Relaxed structures from a DFT study of Ir on Al's site in Al2O3 (R-3c)

They can include metastable forms and reference structures, such as a clean host or a free molecule. Learned potentials proposed many of the starting structures, and made any amorphous part.

A periodic cell (Al75IrO114, charge -4), relaxed in HSE06:
190
Lattice="4.7596 10.9917 -4.3321 7.1393 -9.6178 -4.3321 -11.8989 -1.374 -4.3321" pbc="T T T"
Al -0.016 -0.015 -11.091
Al -0.023 -2.739 -10.58
Al -2.371 1.349 -10.585
Al 2.382 1.351 -10.595
O -0.856 -4.172 -9.854
O -3.131 -5.439 -9.791
O 4.027 -1.259 -9.754
O -0.704 -1.213 -9.802
O -3.316 0.008 -9.773
O -0.698 1.3 -9.796
O -3.109 -2.877 -9.729
O 1.658 -2.861 -9.743
O 1.479 0 -9.75
O 6.188 0.014 -9.71
O 4.023 1.265 -9.738
O 1.659 2.797 -9.737
O -3.1 2.855 -9.736
O -0.927 4.124 -9.746
O -3.107 5.38 -9.728
Al -4.76 -5.518 -8.989
Al -0.037 -5.448 -8.914
Al 2.384 -1.372 -8.903
Al 7.158 -1.373 -8.892
Al -4.753 2.74 -8.891
Al 0 2.743 -8.91
Al 4.756 2.746 -8.899
Al -2.37 6.88 -8.907
Al -2.354 -1.365 -8.799
Al 9.53 -0.006 -8.585
Al -4.768 -0.006 -8.457
Al -4.767 -8.256 -8.431
Al 2.366 -4.117 -8.418
Al 0.001 0 -8.45
Al 4.772 -0.001 -8.424
Al -2.371 4.115 -8.413
Al 2.374 4.096 -8.415
Al -4.759 8.24 -8.42
Al -2.476 -4.009 -8.006
O -1.408 -2.622 -7.853
O -4.26 -4.308 -7.753
O -3.936 -1.423 -7.772
O -1.622 -0.023 -7.711
O -3.835 -9.633 -7.601
O -6.41 -8.354 -7.588
O -1.677 -8.352 -7.582
O -4.042 -6.791 -7.587
O 0.716 -6.736 -7.573
O -6.277 -5.542 -7.588
O -1.48 -5.499 -7.556
O 3.303 -5.482 -7.572
O 0.741 -4.232 -7.572
O 5.49 -4.237 -7.595
O 7.862 -2.656 -7.559
O -6.447 -2.626 -7.589
O 3.131 -2.637 -7.595
O 0.977 -1.351 -7.588
O 5.677 -1.382 -7.598
O 10.448 -1.381 -7.581
O -6.436 -0.095 -7.6
O 3.135 -0.105 -7.577
O 7.869 -0.124 -7.589
O -4.043 1.483 -7.574
O 0.741 1.487 -7.585
O 5.492 1.5 -7.583
O 10.247 1.502 -7.586
O -1.459 2.746 -7.576
O 3.305 2.739 -7.576
O -6.22 2.756 -7.573
O -4.025 4.012 -7.576
O 0.724 3.997 -7.567
O 5.484 4.015 -7.571
O -6.375 5.603 -7.603
O -1.634 5.612 -7.589
O 3.115 5.57 -7.583
O -3.826 6.867 -7.578
O 0.951 6.892 -7.624
O -6.367 8.123 -7.554
O -1.657 8.128 -7.573
O -4.02 9.732 -7.585
O 8.049 2.782 -7.543
Al -4.767 -2.729 -6.787
Al 7.165 1.357 -6.754
Al 0.028 5.521 -6.755
Al -7.141 -6.889 -6.728
Al -2.4 -6.895 -6.714
Al 2.37 -6.857 -6.722
Al -0.044 -2.677 -6.736
Al 4.77 -2.743 -6.746
Al -2.366 1.266 -6.75
Al -7.146 1.386 -6.733
Al 2.382 1.368 -6.739
Al -4.762 5.499 -6.731
Al 4.757 5.499 -6.73
Al -2.359 9.643 -6.74
Al 9.533 -2.744 -6.631
Al -4.766 -5.491 -6.291
Al 0.022 -5.489 -6.261
Al 4.753 -5.503 -6.266
Al 2.385 -1.383 -6.257
Al 7.173 -1.373 -6.252
Al -7.214 -1.349 -6.27
Al -0.017 2.748 -6.269
Al 4.771 2.746 -6.256
Al -9.529 2.753 -6.269
Al -2.372 6.884 -6.264
Al 2.426 -9.594 -6.168
O -2.884 -3.603 -6.193
Al -4.745 2.747 -6.243
Al 2.399 6.919 -6.233
Al 7.145 6.862 -6.244
Ir -2.923 -1.754 -5.569
O 6.179 -2.757 -5.462
O 6.365 0.119 -5.474
O 1.642 -8.114 -5.382
O 6.408 -8.136 -5.428
O -0.91 -6.887 -5.417
O 3.843 -6.855 -5.399
O -3.147 -5.773 -5.371
O 1.674 -5.622 -5.405
O 6.4 -5.627 -5.437
O -5.488 -3.99 -5.44
O -0.592 -4.046 -5.364
O 4.045 -4.023 -5.42
O -8.089 -2.759 -5.416
O 1.574 -2.781 -5.404
O -10.248 -1.487 -5.409
O -0.48 -1.504 -5.375
O 4.03 -1.484 -5.418
O 1.688 0.132 -5.416
O -7.928 0.151 -5.437
O -10.456 1.366 -5.431
O -5.72 1.405 -5.407
O -0.922 1.376 -5.425
O 3.841 1.382 -5.415
O -7.885 2.649 -5.408
O 1.65 2.641 -5.423
O 6.404 2.644 -5.407
O -3.107 2.692 -5.406
O -5.478 4.235 -5.408
O -0.725 4.243 -5.421
O 4.035 4.219 -5.414
O -3.295 5.511 -5.421
O 1.462 5.497 -5.431
O 6.232 5.478 -5.409
O 4.052 6.722 -5.389
O -0.725 6.759 -5.423
O 1.625 8.304 -5.38
O 6.422 8.339 -5.402
O 3.992 -9.658 -5.31
O -5.741 -1.4 -5.319
O -3.204 0.281 -5.335
O 3.916 9.619 -5.322
Al 4.759 -8.246 -4.552
Al -2.322 -4.161 -4.622
Al 2.418 -4.145 -4.562
Al -9.542 -0.001 -4.579
Al 0.019 0.005 -4.595
Al 4.76 -0.002 -4.582
Al -2.373 4.148 -4.581
Al 2.381 4.13 -4.577
Al -4.846 0.007 -4.545
Al 4.759 8.241 -4.545
Al -4.776 -2.663 -4.158
Al 2.379 -6.875 -4.078
Al 0.104 -2.756 -4.116
Al 4.77 -2.76 -4.093
Al -7.174 1.41 -4.088
Al -2.422 1.421 -4.095
Al 2.375 1.379 -4.097
Al 0.014 5.503 -4.095
Al 4.754 5.502 -4.077
Al -2.456 -1.499 -3.3
O -1.459 0.013 -3.277
O 0.725 1.256 -3.265
O -1.653 2.866 -3.251
O 3.103 2.859 -3.256
O 0.909 4.098 -3.277
O 3.097 5.365 -3.265
O 3.116 -5.399 -3.236
O 0.975 -4.143 -3.227
O 3.13 -2.867 -3.231
O 0.76 -1.262 -3.208
O 3.283 0.002 -3.248
O -6.281 0.077 -3.212
O -4.05 1.307 -3.2
O -1.469 -2.965 -3.141
O -4.214 -1.195 -3.093
Al 2.373 -1.386 -2.387
Al -0.001 2.722 -2.416
Al -0.053 -0.067 -1.906

A periodic cell (Al75IrO114, charge -3, net moment 1 μB), relaxed in HSE06:
190
Lattice="4.7596 10.9917 -4.3321 7.1393 -9.6178 -4.3321 -11.8989 -1.374 -4.3321" pbc="T T T"
Al -0.025 -0.013 -11.091
Al -0.025 -2.738 -10.589
Al -2.381 1.348 -10.592
Al 2.377 1.357 -10.599
O -3.109 -5.405 -9.758
O -0.913 -4.166 -9.804
O -3.105 -2.879 -9.774
O -0.721 -1.252 -9.775
O -3.322 0 -9.771
O 1.468 -0.003 -9.752
O -0.699 1.295 -9.813
O -3.103 2.858 -9.75
O -0.926 4.12 -9.75
O 1.633 -2.859 -9.74
O 4.012 -1.255 -9.749
O 6.167 0.01 -9.698
O 4.018 1.269 -9.748
O 1.658 2.826 -9.749
O -3.131 5.364 -9.741
Al -4.76 -5.501 -8.911
Al -0.001 -5.489 -8.911
Al 2.371 -1.376 -8.9
Al 7.139 -1.368 -8.894
Al -4.758 2.747 -8.899
Al -0.002 2.742 -8.921
Al 4.759 2.745 -8.908
Al -2.427 6.854 -8.901
Al -2.378 -1.379 -8.753
Al 9.52 0 -8.586
Al -2.382 -4.134 -8.46
Al -4.765 0.006 -8.46
Al 0.01 0.001 -8.464
Al -4.763 -8.253 -8.423
Al 2.353 -4.109 -8.404
Al 4.755 -0.001 -8.418
Al -2.384 4.123 -8.421
Al 2.375 4.083 -8.428
Al -4.769 8.251 -8.422
O -1.605 -2.717 -7.725
O -3.958 -1.414 -7.741
O -1.609 -0.012 -7.748
O -3.828 -9.629 -7.596
O -1.653 -8.359 -7.591
O -6.416 -8.35 -7.592
O -4.035 -6.783 -7.581
O 0.736 -6.752 -7.584
O -6.231 -5.518 -7.591
O -1.464 -5.518 -7.593
O -4.062 -4.284 -7.635
O 0.713 -4.227 -7.576
O 5.493 -4.207 -7.578
O 7.851 -2.655 -7.558
O -6.424 -2.645 -7.591
O 3.108 -2.631 -7.576
O 0.93 -1.371 -7.585
O 5.669 -1.379 -7.58
O 10.452 -1.374 -7.596
O -6.418 -0.107 -7.59
O 3.111 -0.111 -7.579
O 7.861 -0.118 -7.595
O -4.031 1.521 -7.618
O 0.745 1.494 -7.599
O 5.483 1.498 -7.586
O 10.241 1.493 -7.598
O 3.304 2.736 -7.582
O -6.218 2.758 -7.578
O -1.444 2.767 -7.597
O 8.048 2.771 -7.564
O -4.038 4.032 -7.59
O 0.728 4.008 -7.577
O 5.482 4.014 -7.58
O -6.403 5.607 -7.587
O -1.666 5.597 -7.56
O 3.11 5.56 -7.584
O -3.854 6.87 -7.583
O -6.387 8.13 -7.565
O -1.683 8.114 -7.578
O -4.023 9.73 -7.582
O 3.296 -5.46 -7.545
O 0.922 6.846 -7.539
Al -4.722 -2.752 -6.804
Al 9.52 -2.724 -6.755
Al -2.32 1.325 -6.835
Al 7.155 1.36 -6.755
Al -7.14 -6.883 -6.735
Al -2.383 -6.884 -6.741
Al 2.384 -6.871 -6.729
Al -0.124 -2.691 -6.75
Al 4.759 -2.73 -6.728
Al -7.122 1.379 -6.737
Al 2.379 1.366 -6.738
Al -4.771 5.503 -6.726
Al -0.001 5.5 -6.721
Al 4.748 5.494 -6.733
Al -2.366 9.631 -6.737
Al -4.765 -5.491 -6.254
Al 0.006 -5.484 -6.274
Al 4.764 -5.49 -6.25
Al -7.141 -1.385 -6.271
Al 2.354 -1.394 -6.252
Al 7.156 -1.362 -6.256
Al 4.766 2.745 -6.262
Al -9.512 2.752 -6.264
Al 0.011 2.768 -6.268
Al -2.385 6.892 -6.259
Al 7.131 6.865 -6.256
Al 2.405 -9.632 -6.193
Al -4.71 2.753 -6.24
Al 2.367 6.921 -6.214
O -3.448 -3.217 -5.481
Ir -2.769 -1.338 -5.49
O 6.363 0.121 -5.473
O 4.003 -9.675 -5.363
O 1.645 -8.126 -5.403
O 6.423 -8.116 -5.41
O -0.911 -6.882 -5.426
O 3.839 -6.855 -5.407
O -3.11 -5.704 -5.408
O 1.651 -5.617 -5.409
O 6.418 -5.602 -5.417
O -5.603 -4.077 -5.422
O -0.719 -4.028 -5.417
O 4.045 -4.011 -5.405
O 1.519 -2.787 -5.4
O -8.081 -2.747 -5.414
O 6.208 -2.743 -5.416
O -10.244 -1.479 -5.408
O -5.524 -1.526 -5.412
O -0.528 -1.494 -5.366
O 4.019 -1.488 -5.414
O -7.869 0.109 -5.425
O 1.678 0.128 -5.414
O -3.179 0.602 -5.442
O -10.431 1.378 -5.419
O -5.694 1.385 -5.414
O -0.881 1.425 -5.43
O 3.842 1.379 -5.415
O -7.868 2.634 -5.416
O 1.666 2.648 -5.423
O 6.398 2.646 -5.418
O -3.097 2.853 -5.396
O -5.488 4.243 -5.411
O 4.035 4.225 -5.416
O -0.709 4.261 -5.406
O 1.467 5.493 -5.402
O 6.217 5.487 -5.418
O -3.318 5.56 -5.4
O 4.04 6.739 -5.408
O -0.742 6.763 -5.405
O 6.417 8.346 -5.407
O 3.897 9.62 -5.366
O 1.624 8.297 -5.343
Al 4.756 -8.248 -4.567
Al -2.342 -4.224 -4.556
Al 2.398 -4.14 -4.57
Al -9.516 0 -4.579
Al -4.741 -0.002 -4.561
Al 0.013 0.036 -4.586
Al 4.761 -0.006 -4.583
Al 2.388 4.126 -4.574
Al -2.371 4.229 -4.564
Al 4.755 8.252 -4.567
Al 2.375 -6.874 -4.087
Al -4.791 -2.82 -4.126
Al 4.76 -2.755 -4.085
Al 0.064 -2.745 -4.113
Al -7.135 1.378 -4.096
Al 2.394 1.379 -4.092
Al -2.38 1.527 -4.129
Al 0.019 5.505 -4.086
Al 4.764 5.501 -4.088
O 3.306 -0.002 -3.25
O 0.76 1.28 -3.251
O 3.121 2.864 -3.251
O 3.106 5.38 -3.26
O 3.109 -5.389 -3.249
O 0.935 -4.136 -3.242
O -1.583 -2.95 -3.216
O 3.117 -2.866 -3.232
Al -2.45 -1.36 -3.172
O 0.747 -1.256 -3.212
O -6.241 0.024 -3.247
O -1.411 0.119 -3.238
O -4.023 1.265 -3.214
O -1.631 2.917 -3.23
O 0.929 4.118 -3.249
O -4.238 -1.341 -3.057
Al 2.377 -1.372 -2.393
Al 0.017 2.741 -2.4
Al -0.034 -0.034 -1.902

A periodic cell (Al75IrO114, charge -2, net moment 2 μB), relaxed in HSE06:
190
Lattice="4.7596 10.9917 -4.3321 7.1393 -9.6178 -4.3321 -11.8989 -1.374 -4.3321" pbc="T T T"
Al 0.004 0 -11.077
Al 0 -2.748 -10.619
Al -2.376 1.367 -10.589
Al 2.385 1.374 -10.585
O -3.112 -5.378 -9.757
O -0.925 -4.121 -9.774
O -3.112 -2.858 -9.761
O 1.652 -2.863 -9.774
O -0.726 -1.26 -9.774
O 4.03 -1.253 -9.76
O -3.31 -0.005 -9.76
O 1.461 0.002 -9.761
O -0.722 1.262 -9.757
O 6.209 0.002 -9.744
O 4.033 1.265 -9.742
O -3.094 2.842 -9.729
O 1.65 2.854 -9.746
O -0.914 4.117 -9.745
O -3.095 5.373 -9.738
Al -4.752 -5.489 -8.899
Al -0.001 -5.487 -8.922
Al -2.372 -1.378 -8.922
Al 2.372 -1.379 -8.922
Al 7.12 -1.373 -8.888
Al -4.751 2.73 -8.888
Al 0.003 2.738 -8.899
Al 4.763 2.749 -8.901
Al -2.38 6.868 -8.902
Al -4.75 -8.244 -8.424
Al -2.365 -4.119 -8.423
Al 2.37 -4.111 -8.423
Al -4.759 -0.005 -8.427
Al -0.005 -0.014 -8.423
Al 4.755 0.002 -8.427
Al 9.509 -0.01 -8.426
Al -2.384 4.113 -8.424
Al 2.373 4.129 -8.43
Al -4.763 8.257 -8.426
O -1.47 -5.549 -7.655
O 3.16 -2.621 -7.655
O -1.69 -0.075 -7.655
O -3.832 -9.608 -7.57
O -6.388 -8.371 -7.576
O -1.647 -8.358 -7.58
O -4.031 -6.759 -7.58
O 0.738 -6.771 -7.59
O -6.197 -5.494 -7.578
O 3.298 -5.488 -7.583
O -4.021 -4.234 -7.583
O 0.72 -4.25 -7.627
O 5.49 -4.234 -7.58
O -6.405 -2.64 -7.584
O -1.66 -2.621 -7.627
O 7.857 -2.637 -7.57
O -3.853 -1.376 -7.59
O 0.941 -1.374 -7.627
O 5.682 -1.369 -7.58
O 10.442 -1.377 -7.592
O -6.399 -0.106 -7.577
O 3.115 -0.098 -7.59
O 7.859 -0.104 -7.566
O -4.035 1.483 -7.58
O 0.724 1.477 -7.583
O 5.488 1.472 -7.577
O 10.246 1.481 -7.586
O -6.219 2.736 -7.566
O -1.458 2.749 -7.58
O 3.296 2.745 -7.584
O 8.066 2.746 -7.581
O -4.024 4.001 -7.57
O 0.721 3.991 -7.578
O 5.487 3.968 -7.572
O -6.409 5.609 -7.592
O -1.675 5.596 -7.576
O 3.096 5.594 -7.584
O 0.824 6.805 -7.583
O -3.84 6.873 -7.586
O -6.413 8.132 -7.592
O -1.654 8.129 -7.581
O -4.019 9.733 -7.566
Al -7.101 -6.883 -6.739
Al -2.379 -6.866 -6.741
Al 2.386 -6.869 -6.732
Al -4.762 -2.754 -6.732
Al 0 -2.748 -6.651
Al 4.756 -2.75 -6.741
Al 9.517 -2.745 -6.744
Al -7.142 1.372 -6.738
Al -2.377 1.371 -6.741
Al 2.376 1.378 -6.732
Al 7.139 1.377 -6.738
Al -4.761 5.492 -6.744
Al -0.03 5.469 -6.739
Al 4.743 5.476 -6.737
Al -2.377 9.617 -6.738
Al 2.373 -9.614 -6.259
Al 0.005 -5.522 -6.299
Al -7.133 -1.37 -6.259
Al -2.405 -1.365 -6.299
Al 2.4 -1.357 -6.299
Al 7.137 -1.37 -6.253
Al -4.761 2.743 -6.253
Al 4.76 2.74 -6.259
Al -9.515 2.754 -6.257
Al -2.388 6.87 -6.257
Al -4.749 -5.493 -6.25
Al 4.751 -5.488 -6.25
Al -0.002 2.737 -6.25
Al 7.162 6.814 -6.249
Al 2.321 6.878 -6.249
O -0.848 -4.119 -5.621
O 1.612 -2.797 -5.622
O -0.763 -1.328 -5.622
O 4.023 -9.723 -5.414
O 1.654 -8.138 -5.413
O 6.413 -8.115 -5.406
O -0.921 -6.89 -5.43
O 3.845 -6.879 -5.424
O -3.115 -5.62 -5.413
O 1.657 -5.626 -5.427
O 6.411 -5.598 -5.413
O -5.5 -4.013 -5.424
O 4.044 -4.01 -5.413
O -8.052 -2.745 -5.414
O -3.32 -2.744 -5.427
O 6.222 -2.746 -5.414
O -5.495 -1.486 -5.413
O 4.048 -1.475 -5.43
O -7.862 0.117 -5.412
O -3.127 0.121 -5.43
O 1.664 0.125 -5.427
O 6.407 0.112 -5.41
O -10.434 1.395 -5.397
O -5.68 1.37 -5.41
O -0.929 1.385 -5.413
O 3.841 1.379 -5.413
O -7.86 2.632 -5.428
O -3.113 2.64 -5.414
O 1.655 2.647 -5.424
O 6.412 2.627 -5.411
O -5.488 4.229 -5.429
O -0.737 4.229 -5.413
O 4.029 4.223 -5.414
O -3.305 5.489 -5.425
O 1.441 5.489 -5.406
O 4.02 6.743 -5.423
O -0.751 6.754 -5.397
O 6.429 8.353 -5.423
O 3.83 9.634 -5.423
O -10.226 -1.453 -5.346
O 6.234 5.46 -5.346
O 1.612 8.358 -5.346
Al 4.761 -8.244 -4.57
Al -2.328 -4.096 -4.575
Al 2.331 -4.09 -4.575
Al -0.004 -0.058 -4.575
Al -9.508 0.016 -4.555
Al -4.76 -0.004 -4.569
Al 4.757 0.002 -4.569
Al -2.389 4.124 -4.567
Al 2.379 4.123 -4.57
Al 4.76 8.244 -4.629
Al 2.387 -6.848 -4.078
Al -4.744 -2.765 -4.078
Al 4.757 -2.758 -4.098
Al -7.135 1.377 -4.095
Al -2.37 1.376 -4.098
Al 2.357 1.369 -4.078
Al -0.005 5.504 -4.091
Al 4.773 5.492 -4.094
Ir 0 -2.748 -3.952
O 3.214 -5.437 -3.251
O 3.126 -2.864 -3.252
O -1.463 0.017 -3.252
O -4.03 1.268 -3.252
O 0.722 1.38 -3.251
O 3.113 5.385 -3.254
O 1.112 -4.394 -3.17
O -1.981 -2.888 -3.17
O -4.066 -1.24 -3.24
O 0.869 -0.963 -3.17
O -6.228 0.007 -3.245
O 3.339 0.019 -3.24
O -1.663 2.876 -3.246
O 3.108 2.864 -3.249
O 0.924 4.148 -3.243
Al -2.388 -1.35 -2.405
Al 2.405 -1.379 -2.405
Al -0.008 2.787 -2.407
Al 0.037 0.047 -1.917

A periodic cell (Al75IrO114), relaxed in HSE06:
190
Lattice="4.7596 10.9917 -4.3321 7.1393 -9.6178 -4.3321 -11.8989 -1.374 -4.3321" pbc="T T T"
Al 0 0 -11.086
Al 0.003 -2.754 -10.597
Al -2.376 1.38 -10.597
Al 2.382 1.372 -10.591
O -3.115 -5.388 -9.751
O -0.923 -4.133 -9.762
O -3.109 -2.866 -9.768
O -0.723 -1.259 -9.768
O -3.307 0.003 -9.768
O 1.464 -0.004 -9.751
O -0.719 1.267 -9.762
O 1.65 -2.86 -9.749
O 4.033 -1.261 -9.747
O 6.217 0.002 -9.749
O 4.031 1.262 -9.747
O -3.107 2.859 -9.749
O 1.652 2.853 -9.747
O -0.924 4.12 -9.748
O -3.113 5.379 -9.746
Al -2.38 -1.374 -8.97
Al -4.768 -5.499 -8.904
Al 0.002 -5.496 -8.906
Al 2.387 -1.38 -8.904
Al 7.139 -1.375 -8.91
Al 0 2.75 -8.906
Al 4.759 2.748 -8.905
Al -4.758 2.757 -8.904
Al -2.39 6.866 -8.903
Al -4.759 -8.245 -8.424
Al -2.389 -4.156 -8.446
Al 2.382 -4.124 -8.424
Al -4.784 0.025 -8.446
Al 0.034 0.009 -8.446
Al 4.76 0.001 -8.424
Al 9.519 0 -8.436
Al -2.38 4.125 -8.424
Al 2.378 4.114 -8.423
Al -4.759 8.246 -8.423
O -1.588 -2.692 -7.657
O -3.917 -1.401 -7.657
O -1.634 -0.03 -7.657
O -3.835 -9.619 -7.584
O -6.411 -8.355 -7.584
O -1.653 -8.357 -7.58
O -4.032 -6.76 -7.581
O 0.726 -6.757 -7.579
O -6.218 -5.499 -7.585
O -1.459 -5.506 -7.585
O 3.303 -5.492 -7.577
O -4.031 -4.238 -7.584
O 0.737 -4.242 -7.581
O 5.49 -4.233 -7.581
O -6.422 -2.64 -7.581
O 3.111 -2.635 -7.585
O 7.867 -2.637 -7.587
O 0.926 -1.372 -7.584
O 5.682 -1.374 -7.584
O 10.442 -1.374 -7.589
O -6.419 -0.105 -7.585
O 3.111 -0.112 -7.581
O 7.868 -0.112 -7.589
O -4.034 1.488 -7.584
O 0.738 1.489 -7.585
O 5.488 1.488 -7.584
O 10.247 1.486 -7.589
O 3.304 2.747 -7.58
O 8.062 2.749 -7.587
O -6.218 2.75 -7.581
O -1.455 2.759 -7.581
O -4.033 4.012 -7.585
O 0.73 4.007 -7.579
O 5.488 4.011 -7.579
O -6.41 5.608 -7.584
O -1.655 5.606 -7.577
O 3.11 5.601 -7.58
O -3.839 6.871 -7.581
O 0.917 6.855 -7.56
O -6.409 8.131 -7.587
O -1.654 8.131 -7.578
O -4.03 9.73 -7.579
Al 9.519 -2.748 -6.754
Al 7.139 1.374 -6.754
Al -7.14 -6.869 -6.739
Al -2.382 -6.874 -6.736
Al 2.376 -6.863 -6.733
Al -4.784 -2.77 -6.725
Al 0.031 -2.758 -6.725
Al 4.76 -2.749 -6.739
Al -7.142 1.378 -6.736
Al -2.387 1.406 -6.725
Al 2.385 1.374 -6.736
Al -4.759 5.496 -6.739
Al -0.004 5.489 -6.733
Al 4.76 5.495 -6.737
Al -2.38 9.618 -6.737
Al 2.381 -9.612 -6.254
Al -4.76 -5.501 -6.254
Al -0.002 -5.499 -6.258
Al 4.76 -5.497 -6.257
Al -7.141 -1.371 -6.258
Ir -2.38 -1.374 -6.342
Al 2.385 -1.371 -6.254
Al 7.133 -1.374 -6.265
Al -9.522 2.746 -6.259
Al 0.004 2.748 -6.258
Al -4.764 2.751 -6.254
Al 4.76 2.751 -6.259
Al -2.379 6.87 -6.257
Al 2.374 6.868 -6.254
Al 7.139 6.87 -6.257
O 4.033 -9.729 -5.419
O 1.648 -8.131 -5.409
O 6.412 -8.133 -5.417
O -0.922 -6.872 -5.414
O 3.837 -6.866 -5.412
O -3.109 -5.625 -5.411
O 1.65 -5.61 -5.412
O 6.41 -5.61 -5.415
O -5.516 -4.029 -5.416
O -0.726 -4.01 -5.418
O 4.037 -4.012 -5.414
O -3.368 -2.851 -5.373
O 1.488 -2.763 -5.416
O -8.064 -2.746 -5.412
O 6.217 -2.747 -5.416
O -10.246 -1.484 -5.409
O -5.49 -1.488 -5.418
O -0.607 -1.491 -5.373
O 4.033 -1.486 -5.416
O -7.87 0.113 -5.414
O 1.666 0.12 -5.411
O 6.402 0.118 -5.429
O -3.165 0.22 -5.373
O -10.442 1.374 -5.415
O -5.696 1.383 -5.411
O -0.924 1.377 -5.418
O 3.842 1.378 -5.415
O -7.874 2.638 -5.415
O 1.653 2.637 -5.414
O 6.411 2.644 -5.419
O -3.111 2.67 -5.416
O -5.489 4.236 -5.416
O -0.726 4.234 -5.412
O 4.031 4.234 -5.415
O -3.304 5.502 -5.414
O 1.458 5.493 -5.409
O 6.215 5.497 -5.415
O -0.732 6.756 -5.412
O 4.029 6.757 -5.417
O 1.65 8.357 -5.419
O 6.414 8.354 -5.412
O 3.837 9.616 -5.419
Al 4.759 -8.243 -4.578
Al -2.37 -4.146 -4.56
Al 2.388 -4.129 -4.571
Al -9.519 0 -4.572
Al -4.785 0.003 -4.56
Al 0.016 0.021 -4.56
Al 4.758 -0.001 -4.574
Al -2.378 4.133 -4.571
Al 2.38 4.122 -4.572
Al 4.761 8.244 -4.578
Al 2.378 -6.871 -4.091
Al -4.763 -2.762 -4.076
Al 0.014 -2.744 -4.076
Al 4.757 -2.749 -4.092
Al -7.146 1.379 -4.091
Al -2.39 1.384 -4.076
Al 2.388 1.377 -4.091
Al 0.002 5.495 -4.091
Al 4.759 5.496 -4.092
O -1.651 -2.864 -3.253
O -4.035 -1.26 -3.253
O -1.454 0.002 -3.253
O 3.107 5.383 -3.252
O 3.108 -5.386 -3.249
O 0.925 -4.124 -3.246
O 3.112 -2.863 -3.244
O 0.744 -1.259 -3.228
O -6.223 0.002 -3.248
O 3.304 0.002 -3.247
O -4.041 1.274 -3.228
O 0.734 1.266 -3.248
O -1.651 2.863 -3.246
O 3.108 2.862 -3.248
O 0.922 4.121 -3.247
Al -2.38 -1.374 -2.422
Al 2.387 -1.374 -2.401
Al 0 2.748 -2.405
Al 0.004 -0.004 -1.922
